Relaxed surfaces of Li2Sr3Ge3 (Cmcm)

Miller indices refer to the conventional cell with roughly a = 4.8 Å, b = 10.8 Å, c = 15.9 Å. A slab's termination, or an adsorbate's site, needn't be the most stable one. Unless it was free, the lattice is the bulk crystal's, which may come from another functional.

A (010) slab (12 Ge, 8 Li and 12 Sr atoms), relaxed in r2SCAN+rVV10:
32
Lattice="4.8096 0 0 0 15.8183 0 0 0 23.8528" pbc="T T F"
Sr 2.405 1.743 7.692
Sr 2.405 6.166 7.692
Sr 0 11.864 7.705
Ge 0 8.433 7.967
Ge 0 15.294 7.967
Li 2.405 9.396 8.599
Li 2.405 14.332 8.599
Ge 0 3.955 8.736
Li 0 1.417 9.738
Li 0 6.492 9.738
Ge 2.405 11.864 9.821
Sr 2.405 3.955 10.784
Sr 0 9.757 10.838
Sr 0 13.97 10.838
Ge 2.405 0.615 10.884
Ge 2.405 7.294 10.884
Sr 0 1.848 13.015
Sr 0 6.061 13.015
Ge 2.405 8.524 12.969
Ge 2.405 15.204 12.969
Sr 2.405 11.864 13.068
Ge 2.405 3.955 14.032
Li 0 9.326 14.115
Li 0 14.401 14.115
Ge 0 11.864 15.117
Li 2.405 1.486 15.254
Li 2.405 6.423 15.254
Ge 0 0.524 15.886
Ge 0 7.385 15.886
Sr 0 3.955 16.148
Sr 2.405 9.652 16.16
Sr 2.405 14.075 16.16

A (001) slab (6 Ge, 4 Li and 6 Sr atoms), relaxed in r2SCAN+rVV10 with the first 5 atoms held:
16
Lattice="4.8096 0 0 2.4048 5.2666 0 0 0 29.02" pbc="T T F"
Ge 2.405 2.165 13.411
Sr 4.81 4.223 13.411
Sr 4.81 1.157 15.609
Li 2.405 3.112 15.953
Ge 4.81 4.226 16.735
Sr 2.405 4.315 7.883
Li 4.81 2.246 8.453
Ge 2.405 1.136 8.635
Ge 4.81 4.334 10.086
Li 2.405 3.133 10.854
Sr 4.81 1.132 11.295
Ge 2.405 1.036 18
Li 4.81 2.117 18.675
Sr 2.405 4.085 19.187
Ge 4.81 2.862 21.164
Sr 2.405 0.866 21.678

A (021) slab (36 Ge, 24 Li and 36 Sr atoms), relaxed in r2SCAN+rVV10 with the first 38 atoms held:
96
Lattice="9.6193 0 0 2.4048 16.672 0 0 0 30.3907" pbc="T T F"
Ge 2.405 3.058 12.172
Ge 7.214 3.058 12.172
Ge 4.81 11.568 12.697
Ge 9.619 11.568 12.697
Sr 4.81 16.577 13.225
Sr 9.619 16.577 13.225
Li 4.81 2.667 13.476
Li 9.619 2.667 13.476
Li 2.405 5.651 13.493
Li 7.214 5.651 13.493
Sr 4.81 8.413 13.744
Sr 9.619 8.413 13.744
Ge 4.81 13.422 14.272
Ge 9.619 13.422 14.272
Ge 4.81 5.261 14.797
Ge 9.619 5.261 14.797
Sr 2.405 11.194 15.137
Sr 7.214 11.194 15.137
Li 2.405 14.516 15.082
Li 7.214 14.516 15.082
Ge 4.81 0.555 15.178
Ge 9.619 0.555 15.178
Sr 2.405 2.959 15.44
Sr 7.214 2.959 15.44
Sr 2.405 7.023 16.526
Sr 7.214 7.023 16.526
Ge 4.81 9.427 16.788
Ge 9.619 9.427 16.788
Sr 4.81 15.46 16.829
Sr 9.619 15.46 16.829
Li 4.81 12.138 16.884
Li 9.619 12.138 16.884
Ge 4.81 4.721 17.169
Ge 9.619 4.721 17.169
Ge 2.405 13.232 17.694
Ge 7.214 13.232 17.694
Sr 4.81 1.569 18.222
Sr 9.619 1.569 18.222
Sr 7.214 14.551 8.32
Sr 2.412 14.706 8.268
Ge 2.401 9.754 8.371
Li 2.399 1.094 8.525
Li 7.22 1.067 8.522
Li 4.802 3.709 8.475
Li 9.628 3.691 8.48
Sr 7.222 6.5 8.792
Sr 2.397 6.646 8.759
Ge 2.415 11.793 9.431
Ge 2.41 3.519 9.624
Ge 7.207 3.476 9.633
Ge 7.218 11.721 9.705
Li 9.596 12.858 9.942
Li 4.839 12.868 9.975
Ge 4.801 15.623 10.037
Ge 9.634 15.612 10.037
Sr 4.98 9.536 10.182
Sr 9.451 9.534 10.186
Sr 4.805 1.255 10.682
Sr 9.624 1.254 10.698
Sr 9.63 5.25 11.534
Sr 4.798 5.256 11.521
Ge 2.405 7.718 11.69
Ge 7.214 7.664 11.696
Li 2.405 10.429 11.739
Sr 2.398 13.767 11.916
Sr 7.219 13.874 11.925
Li 7.215 10.434 12.018
Li 2.444 4.46 18.514
Li 7.164 4.334 18.551
Li 9.623 7.341 18.631
Sr 2.344 9.985 18.587
Sr 7.274 9.97 18.593
Li 4.805 7.666 18.901
Ge 2.57 14.971 19.621
Ge 7.049 14.965 19.629
Li 4.812 16.531 19.744
Sr 4.813 12.251 19.829
Ge 2.336 6.932 20.019
Ge 7.271 6.909 20.002
Sr 9.624 12.65 20.028
Ge 2.417 2.424 20.208
Li 9.618 16.132 20.225
Ge 7.216 2.149 20.346
Sr 9.612 4.59 20.514
Sr 4.786 4.751 20.628
Ge 6.13 8.638 21.35
Ge 3.499 8.664 21.323
Ge 4.828 14.841 21.502
Ge 7.314 10.836 21.646
Sr 0.221 0.672 21.746
Sr 4.604 0.693 21.745
Sr 9.625 8.699 21.679
Ge 2.313 10.845 21.661
Li 2.747 13.402 21.989
Li 6.892 13.391 21.992
Sr 4.819 10.732 23.365

A (130) slab (24 Ge, 16 Li and 24 Sr atoms), relaxed in r2SCAN+rVV10:
64
Lattice="8.9322 0 0 0 15.8183 0 0 0 26.0825" pbc="T T F"
Sr 7.213 11.864 7.635
Ge 4.132 11.864 7.82
Ge 7.595 8.704 8.245
Ge 7.595 15.024 8.245
Sr 1.714 9.768 8.336
Sr 1.714 13.96 8.336
Li 4.959 9.487 8.37
Li 4.959 14.24 8.37
Li 2.326 1.508 9.093
Li 2.326 6.401 9.093
Sr 5.491 1.67 9.45
Sr 5.491 6.239 9.45
Ge 8.733 0.719 9.626
Sr 0.063 3.955 9.57
Ge 8.733 7.19 9.626
Ge 3.188 3.955 9.821
Ge 0.215 11.864 10.347
Ge 3.558 8.521 10.639
Ge 3.558 15.207 10.639
Sr 3.465 11.864 10.843
Sr 6.747 9.72 11.228
Sr 6.747 14.007 11.228
Li 0.922 9.238 11.266
Li 0.922 14.49 11.266
Li 7.521 1.42 11.933
Li 7.521 6.489 11.933
Sr 1.685 1.721 12.165
Sr 1.685 6.189 12.165
Ge 4.867 0.608 12.44
Ge 4.867 7.302 12.44
Sr 4.951 3.955 12.51
Ge 8.154 3.955 12.635
Ge 5.43 11.864 13.448
Ge 8.717 8.517 13.642
Sr 8.633 11.864 13.573
Ge 8.717 15.211 13.642
Sr 2.966 9.63 13.918
Sr 2.966 14.098 13.918
Li 6.063 9.33 14.149
Li 6.063 14.398 14.149
Li 3.73 1.329 14.817
Li 3.73 6.581 14.817
Sr 6.837 1.811 14.854
Sr 6.837 6.098 14.854
Sr 1.187 3.955 15.24
Ge 1.094 0.611 15.444
Ge 1.094 7.298 15.444
Ge 4.436 3.955 15.735
Ge 1.464 11.864 16.261
Ge 4.851 8.628 16.457
Sr 4.588 11.864 16.512
Ge 4.851 15.099 16.457
Sr 8.093 9.579 16.632
Sr 8.093 14.148 16.632
Li 2.325 9.417 16.99
Li 2.325 14.311 16.99
Li 8.624 1.578 17.713
Sr 2.938 1.859 17.747
Sr 2.938 6.05 17.747
Li 8.624 6.331 17.713
Ge 5.989 0.795 17.838
Ge 5.989 7.114 17.838
Ge 0.52 3.955 18.262
Sr 6.371 3.955 18.447

A (112) slab (18 Ge, 12 Li and 18 Sr atoms), relaxed in r2SCAN+rVV10:
48
Lattice="5.7896 0 0 -1.7941 18.0772 0 0 0 28.4587" pbc="T T F"
Li 3.692 5.438 8.449
Sr 5.548 2.272 8.827
Sr 3.276 16.477 9.011
Ge 2.706 1.041 9.365
Ge 0.119 14.314 9.782
Sr 0.863 7.824 9.901
Li 0.357 16.821 10.042
Ge -0.331 4.971 10.347
Ge 3.7 6.753 10.561
Li 3.7 13.273 10.666
Sr 2.519 3.72 11.165
Ge 0.921 0.67 11.252
Ge 1.856 15.074 11.322
Sr 3.799 9.499 12.054
Sr 0.885 12.131 12.057
Li -0.213 3.074 12.275
Sr 3.869 0.12 12.478
Li 1.894 6.564 12.518
Sr -1.081 15.56 12.761
Ge 0.903 8.89 13.095
Ge 3.824 12.431 13.502
Sr 4.828 5.988 13.552
Li 1.95 14.612 13.853
Ge 3.735 2.934 14.194
Ge 1.851 4.555 14.265
Li 1.842 10.953 14.606
Sr 0.758 1.501 14.907
Ge -0.032 13.134 14.957
Ge 2.889 16.676 15.363
Sr -0.917 10.006 15.698
Li 3.692 0.924 15.941
Sr 1.717 7.368 15.981
Li 0.009 4.414 16.184
Sr 2.907 13.435 16.401
Sr -0.007 16.067 16.405
Ge 1.936 10.492 17.137
Ge 4.665 6.818 17.207
Sr 3.067 3.769 17.293
Li 0.092 12.292 17.792
Ge 1.886 0.735 17.898
Ge 0.128 2.518 18.112
Li 3.435 8.744 18.416
Sr 2.929 17.742 18.558
Ge 3.673 11.251 18.677
Ge 2.88 6.448 19.094
Sr 0.515 9.088 19.448
Sr 0.038 5.217 19.632
Li 1.894 2.05 20.01

A (110) slab (18 Ge, 12 Li and 18 Sr atoms), relaxed in r2SCAN+rVV10:
48
Lattice="5.7896 0 0 0 15.8183 0 0 0 27.5644" pbc="T T F"
Li 3.752 1.628 7.96
Li 3.752 6.281 7.96
Sr 0.986 9.313 7.956
Sr 0.986 14.414 7.956
Ge 3.108 3.955 8.771
Sr 3.906 11.864 9.019
Ge 3.831 8.679 9.08
Ge 3.831 15.048 9.08
Sr 0.155 3.955 9.652
Ge 5.566 0.705 9.941
Ge 5.566 7.204 9.941
Ge 1.021 11.864 10.175
Li 1.886 9.426 10.832
Li 1.886 14.301 10.832
Sr 2.643 1.701 11.072
Sr 2.643 6.208 11.072
Sr 4.838 9.635 12.136
Sr 4.838 14.093 12.136
Li 5.672 1.479 12.482
Li 5.672 6.43 12.482
Ge 0.833 3.955 12.892
Ge 1.842 8.543 13.366
Sr 1.848 11.864 13.378
Ge 1.842 15.184 13.366
Ge 3.744 0.634 14.199
Sr 3.738 3.955 14.186
Ge 3.744 7.275 14.199
Ge 4.753 11.864 14.672
Li 5.704 9.388 15.082
Li 5.704 14.339 15.082
Sr 0.748 1.726 15.429
Sr 0.748 6.184 15.429
Sr 2.943 9.61 16.492
Sr 2.943 14.118 16.492
Li 3.7 1.517 16.733
Li 3.7 6.392 16.733
Ge 4.565 3.955 17.389
Ge 0.02 8.614 17.624
Ge 0.02 15.113 17.624
Sr 5.431 11.864 17.912
Ge 1.755 0.77 18.484
Sr 1.68 3.955 18.546
Ge 1.755 7.139 18.484
Ge 2.478 11.864 18.793
Sr 4.6 1.404 19.609
Sr 4.6 6.505 19.609
Li 1.834 9.537 19.604
Li 1.834 14.19 19.604

A (131) slab (24 Ge, 16 Li and 24 Sr atoms), relaxed in r2SCAN+rVV10:
64
Lattice="8.9322 0 0 3.8847 16.0705 0 0 0 25.4326" pbc="T T F"
Li 0.973 0.963 7.564
Sr 4.364 1.258 8.07
Sr 6.269 11.749 8.095
Ge 7.439 0.378 8.313
Ge 6.665 8.553 8.255
Sr 9.711 9.507 8.395
Ge 3.216 11.68 8.447
Sr 7.904 3.485 8.549
Li 4.014 9.238 8.455
Li 10.18 5.968 8.555
Li 3.952 14.239 8.713
Ge 2.122 3.417 8.817
Sr 4.417 5.743 8.894
Sr 9.725 13.744 9.089
Ge 6.561 14.826 9.071
Ge 7.661 6.655 9.202
Ge 2.463 7.804 10.446
Sr 0.645 0.888 10.646
Li 6.382 0.58 10.696
Ge 8.089 11.091 10.733
Ge 7.685 15.815 11.012
Li 8.706 8.384 11.109
Sr 5.618 8.893 11.273
Sr 11.264 11.061 11.308
Li 6.415 5.604 11.375
Sr 3.818 2.977 11.529
Ge 7.023 2.996 11.595
Sr 9.508 5.244 11.571
Sr 5.622 13.13 11.686
Ge 11.399 14.328 11.855
Ge 3.736 6.3 12.027
Li 8.751 13.555 12.082
Li 2.507 0.013 13.351
Ge 7.522 7.268 13.406
Ge 3.744 15.311 13.578
Sr 5.636 0.439 13.747
Ge 4.235 10.572 13.838
Sr 10.683 8.324 13.861
Sr 7.44 10.591 13.904
Sr 8.927 2.507 14.125
Li 4.843 7.964 14.058
Sr 5.64 4.675 14.16
Li 2.552 5.184 14.324
Ge 7.457 13.824 14.421
Ge 3.169 2.477 14.7
Li 4.876 12.989 14.737
Sr 10.613 12.68 14.787
Ge 8.795 5.764 14.987
Ge 3.597 6.914 16.23
Sr 5.418 15.895 16.343
Ge 8.582 14.813 16.361
Sr 6.841 7.825 16.539
Ge 9.136 10.152 16.616
Li 11.191 15.399 16.719
Li 10.011 7.6 16.878
Sr 3.354 10.084 16.883
Ge 8.042 1.888 16.985
Sr 1.547 4.062 17.038
Li 7.244 4.33 16.978
Ge 3.819 13.191 17.12
Ge 4.593 5.015 17.178
Sr 4.989 1.82 17.338
Sr 6.894 12.31 17.363
Li 10.285 12.605 17.868

A (011) slab (18 Ge, 12 Li and 18 Sr atoms), relaxed in r2SCAN+rVV10 with the first 16 atoms held:
48
Lattice="4.8096 0 0 0 19.0044 0 0 0 28.0668" pbc="T T F"
Sr 2.405 3.125 12.084
Ge 0 8.705 12.192
Li 0 15.889 12.397
Ge 2.405 17.158 12.891
Ge 0 13.248 13.017
Sr 2.405 6.654 13.418
Sr 2.405 10.86 13.396
Ge 0 4.266 13.797
Ge 2.405 0.356 13.923
Li 0 1.625 14.417
Ge 0 8.809 14.622
Sr 2.405 14.389 14.73
Li 0 11.658 15.214
Sr 0 17.438 15.343
Sr 2.405 2.995 15.854
Li 2.405 8.775 15.983
Sr 0 18.996 7.772
Li 2.405 12.879 7.935
Ge 2.405 5.954 8.048
Sr 0 8.151 8.674
Ge 0 14.492 8.734
Sr 0 3.728 8.799
Ge 2.405 10.393 8.854
Ge 2.405 1.397 9.244
Ge 0 16.562 9.742
Li 2.405 17.724 9.933
Sr 0 11.566 10.32
Ge 2.405 5.947 10.359
Li 2.405 8.69 10.817
Sr 2.405 14.519 11.028
Sr 0 0.139 11.525
Li 0 5.909 11.599
Sr 0 6.155 16.393
Ge 2.405 11.668 16.61
Li 2.405 18.885 16.91
Ge 0 1.105 17.54
Sr 0 13.772 17.467
Ge 2.405 16.193 17.483
Sr 0 9.72 17.95
Ge 2.405 7.333 18.238
Ge 0 3.546 18.384
Li 2.405 4.799 18.471
Ge 2.405 11.89 19.11
Sr 0 17.354 19.102
Li 2.405 14.499 19.52
Sr 2.405 1.83 19.591
Sr 0 6.252 20.01
Li 0 12.106 20.34

A (113) slab (24 Ge, 16 Li and 24 Sr atoms), relaxed in r2SCAN+rVV10 with the first 24 atoms held:
64
Lattice="5.7896 0 0 0.2036 20.5546 0 0 0 28.9103" pbc="T T F"
Sr 4.737 13.832 12.011
Ge 3.845 10.567 12.208
Sr 1.948 16.337 12.435
Li 3.957 19.395 12.729
Li 1.96 12.689 12.85
Li 1.832 8.864 13.035
Li 5.624 2.158 13.156
Sr 1.844 5.216 13.451
Ge 5.737 10.986 13.678
Sr 4.844 7.721 13.874
Sr 2.846 1.544 14.434
Ge 4.762 4.365 14.476
Ge 1.945 18.896 14.556
Ge 5.842 20.418 14.696
Ge 2.822 14.394 14.776
Sr 4.737 17.215 14.818
Sr 2.74 11.038 15.378
Ge 1.847 7.773 15.574
Sr 5.74 13.543 15.801
Li 1.96 16.601 16.096
Li 5.752 9.896 16.217
Li 5.624 6.07 16.402
Li 3.83 19.919 16.523
Sr 5.636 2.422 16.818
Sr 0.967 6.798 7.682
Sr 2.56 2.52 7.858
Ge 5.553 3.906 7.913
Ge 3.8 5.493 8.077
Sr 4.606 19.253 8.686
Ge 1.795 20.173 8.675
Ge 0.356 13.348 8.83
Sr 1.516 16.694 8.995
Li 3.807 12.228 9.067
Li 5.722 1.672 9.436
Li 4.343 15.18 9.376
Li 1.725 4.931 9.916
Sr 3.898 7.993 10.126
Ge 2.088 13.767 10.396
Ge 3.333 0.898 10.596
Sr 1.012 10.617 10.633
Ge 1.01 7.239 11.009
Sr 4.662 4.223 11.117
Ge 4.833 17.156 11.109
Ge 1.737 2.667 11.326
Sr 0.89 20 11.627
Ge 3.763 8.259 17.123
Sr 2.891 5.004 17.179
Sr 1.088 19.228 17.581
Ge 2.746 1.564 18.021
Sr 2.872 14.495 17.95
Ge 5.811 16.052 18.024
Ge 3.873 17.621 18.103
Ge 0.795 11.609 18.291
Sr 0.866 8.233 18.581
Ge 5.734 5.158 18.763
Sr 3.692 10.75 19.223
Li 0.158 13.803 19.457
Li 1.451 3.225 19.576
Li 3.897 6.781 19.718
Li 1.776 17.038 19.731
Ge 1.003 0.85 19.901
Sr 4.106 20.002 20.103
Ge 1.689 5.632 20.364
Sr 4.285 3.204 20.626
